Relaxed structures from a DFT study of a 5-layer stack of BN in Ab Ca Bc Cb Bc stacking; sites lettered from the bottom, anions in capitals

They can include metastable forms, forms that only their symmetry keeps from distorting, and reference structures, such as a clean host or a free molecule. Many lattices were held, and may come from another functional.

A free-standing sheet (5 B and 5 N atoms), relaxed in r2SCAN+rVV10:
10
Lattice="2.1632 -1.2489 0 2.1632 1.2489 0 0 0 27" pbc="T T F"
N 0 0 6.956
B 1.442 0 6.958
B 0 0 10.234
N 2.884 0 10.234
N 1.442 0 13.495
B 2.884 0 13.496
B 1.442 0 16.764
N 2.884 0 16.764
B 2.884 0 20.048
N 1.442 0 20.05

A free-standing sheet (5 B and 5 N atoms), relaxed in rev-vdW-DF2:
10
Lattice="2.1726 -1.2544 0 2.1726 1.2544 0 0 0 27" pbc="T T F"
N 0 0 6.963
B 1.448 0 6.963
B 0 0 10.234
N 2.897 0 10.235
N 1.448 0 13.492
B 2.897 0 13.492
B 1.448 0 16.763
N 2.897 0 16.763
N 1.448 0 20.048
B 2.897 0 20.047

A free-standing sheet (5 B and 5 N atoms), relaxed in optB86b-vdW:
10
Lattice="2.1739 -1.2551 0 2.1739 1.2551 0 0 0 27" pbc="T T F"
N 0 0 6.987
B 1.449 0 6.988
B 0 0 10.245
N 2.899 0 10.246
N 1.449 0 13.493
B 2.899 0 13.493
B 1.449 0 16.752
N 2.899 0 16.752
N 1.449 0 20.023
B 2.899 0 20.022

A free-standing sheet (5 B and 5 N atoms), relaxed in LDA:
10
Lattice="2.156 -1.2447 0 2.156 1.2447 0 0 0 27" pbc="T T F"
N 0 0 7.031
B 1.437 0 7.032
B 0 0 10.26
N 2.875 0 10.261
N 1.437 0 13.489
B 2.875 0 13.489
B 1.437 0 16.736
N 2.875 0 16.736
N 1.437 0 19.985
B 2.875 0 19.982
